Relaxed structures from a DFT study of W(NtBu)2(NMe2)2 adsorbed on fluorinated monoclinic HfO2(-111), with 18.3 F per nm²

They can include metastable forms and reference structures, such as a clean host or a free molecule. Learned potentials proposed many of the starting structures, and made any amorphous part.

A slab (C12F64H30Hf48N4O64W), relaxed in r2SCAN+rVV10 with the first 64 atoms held:
223
Lattice="14.5298 0 0 -5.9445 12.018 0 0 0 35" pbc="T T F"
F -1.193 2.965 5
F 6.072 2.965 5
F -4.166 8.973 5
F 3.099 8.973 5
F 3.306 3.87 5.549
F 10.571 3.87 5.549
F 0.333 9.879 5.549
F 7.598 9.879 5.549
F 3.606 1.251 5.791
F 10.871 1.251 5.791
F 0.634 7.26 5.791
F 7.899 7.26 5.791
F 1.151 2.076 5.911
F 8.416 2.076 5.911
F -1.821 8.085 5.911
F 5.444 8.085 5.911
F -1.572 5.161 6.112
F 5.693 5.161 6.112
F -4.544 11.17 6.112
F 2.72 11.17 6.112
F 6.297 0.886 6.436
F 13.562 0.886 6.436
F 3.325 6.895 6.436
F 10.59 6.895 6.436
Hf -0.666 3.264 6.786
Hf 6.599 3.264 6.786
O 0.998 4.401 6.83
O 8.263 4.401 6.83
Hf -3.638 9.273 6.786
Hf 3.627 9.273 6.786
O -1.975 10.41 6.83
O 5.29 10.41 6.83
Hf 2.583 2.976 7.045
Hf 9.848 2.976 7.045
Hf -0.39 8.985 7.045
Hf 6.875 8.985 7.045
Hf 4.534 0.224 7.232
Hf 11.798 0.224 7.232
Hf 1.561 6.233 7.232
Hf 8.826 6.233 7.232
F 4.669 2.536 7.5
F 11.934 2.536 7.5
F 1.697 8.545 7.5
F 8.962 8.545 7.5
Hf 0.594 0.057 7.713
Hf 7.859 0.057 7.713
Hf -2.378 6.066 7.713
Hf 4.886 6.066 7.713
F 2.597 0.855 7.872
F 9.862 0.855 7.872
O 3.184 4.897 7.941
O 10.449 4.897 7.941
F -0.375 6.864 7.872
F 6.89 6.864 7.872
O 0.212 10.906 7.941
O 7.477 10.906 7.941
O 0.46 2.122 8.205
O 7.725 2.122 8.205
O -2.512 8.131 8.205
O 4.753 8.131 8.205
O -1.278 4.492 8.454
O 5.987 4.492 8.454
O -4.251 10.501 8.454
O 3.014 10.501 8.454
O 4.765 0.589 9.168
O 12.027 0.584 9.178
O 1.793 6.595 9.168
O 9.056 6.59 9.169
O 2.825 2.842 9.477
O 10.095 2.837 9.493
O -0.152 8.852 9.47
O 7.114 8.854 9.484
O 0.308 0.11 9.818
O 7.575 0.111 9.815
O -2.662 6.115 9.817
O 4.603 6.119 9.814
Hf 2.774 4.926 10.088
Hf 10.04 4.921 10.09
Hf -0.203 10.935 10.086
Hf 7.061 10.939 10.103
Hf 0.92 2.143 10.292
Hf 8.186 2.14 10.299
O 0.872 4.241 10.253
O 8.138 4.237 10.265
Hf 5.21 8.149 10.296
Hf -2.054 8.153 10.294
O 5.162 10.248 10.278
O -2.103 10.25 10.263
O -1.075 2.586 10.542
O 6.19 2.586 10.539
Hf -1.119 4.685 10.509
Hf 6.143 4.683 10.511
O -4.05 8.597 10.535
O 3.212 8.594 10.53
Hf -4.097 10.694 10.512
Hf 3.163 10.689 10.511
Hf 4.292 1.901 10.714
Hf 11.562 1.888 10.737
Hf 1.316 7.909 10.708
Hf 8.584 7.905 10.712
O 2.458 0.708 10.983
O 9.721 0.697 10.995
O -0.515 6.722 10.976
O 6.749 6.712 10.985
O 4.241 3.985 11.328
O 11.509 3.978 11.349
O 1.257 9.992 11.322
O 8.536 9.992 11.335
O 5.265 0.226 11.638
O 2.299 6.236 11.636
O 9.569 6.232 11.631
O 12.522 0.221 11.669
O 1.094 2.357 12.343
O -1.893 8.356 12.345
O 8.335 2.335 12.355
O 5.347 8.332 12.352
O -0.636 4.732 12.589
O 6.602 4.705 12.609
O -3.635 10.726 12.606
O 3.584 10.689 12.608
O 8.167 7.925 12.846
O 3.88 1.93 12.859
O 11.129 1.913 12.886
F -2.791 5.968 12.939
F 4.466 5.96 12.947
O 0.912 7.939 12.852
F -5.765 12 12.918
F 1.485 11.98 12.938
Hf 9.436 0.75 13.083
Hf 2.18 0.768 13.079
Hf -0.79 6.784 13.076
Hf 6.469 6.768 13.084
F 2.395 4.288 13.315
F 9.647 4.293 13.316
F -0.582 10.294 13.322
F 6.685 10.251 13.306
Hf 5.495 0.587 13.576
Hf 12.78 0.574 13.625
Hf 2.526 6.594 13.575
Hf 9.786 6.594 13.57
Hf 11.746 3.843 13.73
Hf 8.784 9.84 13.747
Hf 4.482 3.842 13.765
Hf 1.517 9.855 13.752
O -1.193 2.434 13.894
O -4.154 8.422 13.931
O 6.068 2.42 13.973
Hf 0.46 3.573 14.007
Hf 7.727 3.562 14.037
O 3.095 8.422 13.984
Hf -2.509 9.578 14.041
Hf 4.752 9.565 14.033
F 5.039 11.864 14.32
F 8.018 5.934 14.378
F 0.757 5.952 14.381
F -2.219 11.955 14.38
F 1.338 1.646 14.681
F 8.643 1.657 14.694
F -1.6 7.678 14.686
F 5.67 7.671 14.692
F -1.343 4.705 14.889
F 5.913 4.723 14.914
F -4.29 10.691 14.916
F 2.936 10.734 14.92
F 3.453 5.565 15.024
F 10.721 5.607 15.024
F 7.836 11.454 14.97
F 0.482 11.586 15.022
F 10.976 3.017 15.237
F 8.096 8.884 15.235
F 0.79 8.954 15.249
F 3.752 2.937 15.257
F 8.246 3.842 15.832
F 1.022 3.853 15.79
F -1.959 9.862 15.826
F 5.293 9.855 15.824
H 12.28 1.209 15.872
H -1.184 6.504 16.82
C 12.677 1.008 16.913
H 13.753 1.173 16.888
H 10.061 1.717 17.098
H 6.521 11.964 17.094
H 1.857 1.697 17.221
H 0.075 5.423 17.459
H 11.054 6.248 17.572
C -0.824 5.98 17.713
N 12.031 1.862 17.846
H 2.352 4.069 17.848
C 10.625 1.531 18.019
N -1.848 5.086 18.222
H 10.51 0.471 18.286
C 1.916 1.407 18.271
H 1.271 0.542 18.439
H 2.946 1.117 18.493
C 11.441 5.793 18.493
H -0.57 6.748 18.458
H 10.188 2.137 18.811
N 0.137 2.936 18.818
W -1.588 3.271 18.914
C 2.394 3.787 18.9
H 10.679 5.114 18.878
C 1.487 2.579 19.164
H 3.428 3.546 19.157
H -2.936 6.594 19.23
H 2.074 4.637 19.506
N 12.202 3.194 20.515
C 1.564 2.177 20.638
H 0.883 1.347 20.84
H 2.579 1.871 20.9
H 1.278 3.018 21.27
H 10.603 1.339 21.552
H 9.826 3.754 21.557
C 11.857 3.074 21.901
H 12.28 0.951 21.961
H 10.96 5.046 21.982
C 11.449 1.623 22.18
C 10.678 4.013 22.189
H -1.149 4.472 22.547
H -0.646 2.776 22.598
C -1.477 3.457 22.778
H 11.163 1.498 23.227
H 10.37 3.938 23.235
H 12.784 3.409 23.836

A slab (F64Hf48O64), relaxed in r2SCAN+rVV10 with the first 64 atoms held:
176
Lattice="14.5298 0 0 -5.9445 12.018 0 0 0 28" pbc="T T F"
F -1.193 2.965 5
F 6.072 2.965 5
F -4.166 8.973 5
F 3.099 8.973 5
F 3.306 3.87 5.549
F 10.571 3.87 5.549
F 0.333 9.879 5.549
F 7.598 9.879 5.549
F 3.606 1.251 5.791
F 10.871 1.251 5.791
F 0.634 7.26 5.791
F 7.899 7.26 5.791
F 1.151 2.076 5.911
F 8.416 2.076 5.911
F -1.821 8.085 5.911
F 5.444 8.085 5.911
F -1.572 5.161 6.112
F 5.693 5.161 6.112
F -4.544 11.17 6.112
F 2.72 11.17 6.112
F 6.297 0.886 6.436
F 13.562 0.886 6.436
F 3.325 6.895 6.436
F 10.59 6.895 6.436
Hf -0.666 3.264 6.786
Hf 6.599 3.264 6.786
O 0.998 4.401 6.83
O 8.263 4.401 6.83
Hf -3.638 9.273 6.786
Hf 3.627 9.273 6.786
O -1.975 10.41 6.83
O 5.29 10.41 6.83
Hf 2.583 2.976 7.045
Hf 9.848 2.976 7.045
Hf -0.39 8.985 7.045
Hf 6.875 8.985 7.045
Hf 4.534 0.224 7.232
Hf 11.798 0.224 7.232
Hf 1.561 6.233 7.232
Hf 8.826 6.233 7.232
F 4.669 2.536 7.5
F 11.934 2.536 7.5
F 1.697 8.545 7.5
F 8.962 8.545 7.5
Hf 0.594 0.057 7.713
Hf 7.859 0.057 7.713
Hf -2.378 6.066 7.713
Hf 4.886 6.066 7.713
F 2.597 0.855 7.872
F 9.862 0.855 7.872
O 3.184 4.897 7.941
O 10.449 4.897 7.941
F -0.375 6.864 7.872
F 6.89 6.864 7.872
O 0.212 10.906 7.941
O 7.477 10.906 7.941
O 0.46 2.122 8.205
O 7.725 2.122 8.205
O -2.512 8.131 8.205
O 4.753 8.131 8.205
O -1.278 4.492 8.454
O 5.987 4.492 8.454
O -4.251 10.501 8.454
O 3.014 10.501 8.454
O 4.767 0.592 9.176
O 12.021 0.565 9.169
O 1.797 6.591 9.159
O 9.053 6.591 9.193
O 2.818 2.834 9.494
O 10.103 2.837 9.483
O 7.142 8.841 9.506
O -0.155 8.876 9.475
O 0.309 0.093 9.825
O 7.582 0.112 9.815
O -2.663 6.115 9.828
O 4.603 6.124 9.819
Hf 2.781 4.913 10.098
Hf 10.027 4.94 10.118
Hf 7.08 10.905 10.079
Hf -0.209 10.965 10.11
O 8.137 4.238 10.233
Hf 0.92 2.131 10.294
Hf 8.172 2.152 10.289
O 0.868 4.241 10.296
Hf -2.053 8.158 10.3
Hf 5.221 8.152 10.314
O -2.106 10.256 10.296
O 5.169 10.254 10.26
O -1.119 2.605 10.494
O 6.196 2.584 10.532
Hf -1.1 4.701 10.502
Hf 6.136 4.683 10.52
Hf -4.085 10.704 10.525
Hf 3.176 10.691 10.501
O -4.064 8.602 10.554
O 3.224 8.603 10.55
Hf 11.548 1.872 10.675
Hf 1.317 7.902 10.681
Hf 4.291 1.887 10.751
Hf 8.602 7.849 10.768
O 2.513 0.667 10.99
O 9.709 0.699 11.006
O -0.498 6.747 10.957
O 6.736 6.726 11.003
O 4.256 3.976 11.319
O 1.266 10.014 11.341
O 11.46 3.966 11.38
O 8.501 9.991 11.399
O 12.556 0.198 11.629
O 2.278 6.237 11.603
O 5.302 0.245 11.676
O 9.621 6.171 11.724
O 0.969 2.168 12.261
O -1.927 8.367 12.35
O 8.345 2.379 12.36
O 5.429 8.418 12.375
O 6.673 4.739 12.562
O -0.982 4.848 12.58
O 3.571 10.698 12.624
O -3.789 10.772 12.651
O 0.902 7.932 12.805
O 3.799 1.937 12.905
O 11.11 1.914 12.859
F 4.439 5.99 12.945
O 8.168 7.88 12.914
Hf 9.366 0.768 13.088
Hf 2.05 0.869 13.1
Hf 6.422 6.744 13.113
Hf -0.83 6.833 13.08
F 1.447 11.964 13.168
F 2.419 4.312 13.254
F -0.574 10.363 13.447
Hf 12.608 0.593 13.544
Hf 12.008 3.803 13.458
F -5.874 11.935 13.484
O -1.097 2.381 13.635
F -2.825 5.957 13.568
Hf 2.413 6.478 13.566
Hf 1.581 9.77 13.62
Hf 8.892 9.777 13.608
F 6.702 10.434 13.586
Hf 5.409 0.643 13.674
F 9.858 4.282 13.74
Hf 4.346 3.853 13.827
Hf 9.735 6.595 13.78
O 6.025 2.499 13.922
O 3.103 8.325 13.92
O -4.104 8.433 13.869
Hf 7.69 3.599 14.043
Hf 4.717 9.528 14.093
Hf -2.508 9.652 14.15
F 7.918 5.879 14.406
F -2.323 11.939 14.397
F 4.919 11.986 14.41
F 0.648 6.094 14.452
F 8.742 1.769 14.709
F 5.662 7.689 14.73
F -1.517 7.827 14.712
F 5.811 4.839 14.83
F 2.92 10.614 14.93
F 1.166 1.841 14.965
F -4.322 10.617 14.992
F -1.1 4.461 15.133
F 3.388 5.52 15.056
F 0.788 9.104 15.2
F 8.094 9.153 15.225
F 3.714 2.882 15.329
F 0.211 12 15.312
F 11.78 2.805 15.399
F 13.272 0.676 15.602
F 10.199 6.212 15.589
Hf -0.598 2.592 15.683
F 7.979 3.799 15.898
F 5.269 9.885 15.863
F -2.039 9.89 15.951
F -0.218 2.864 17.505
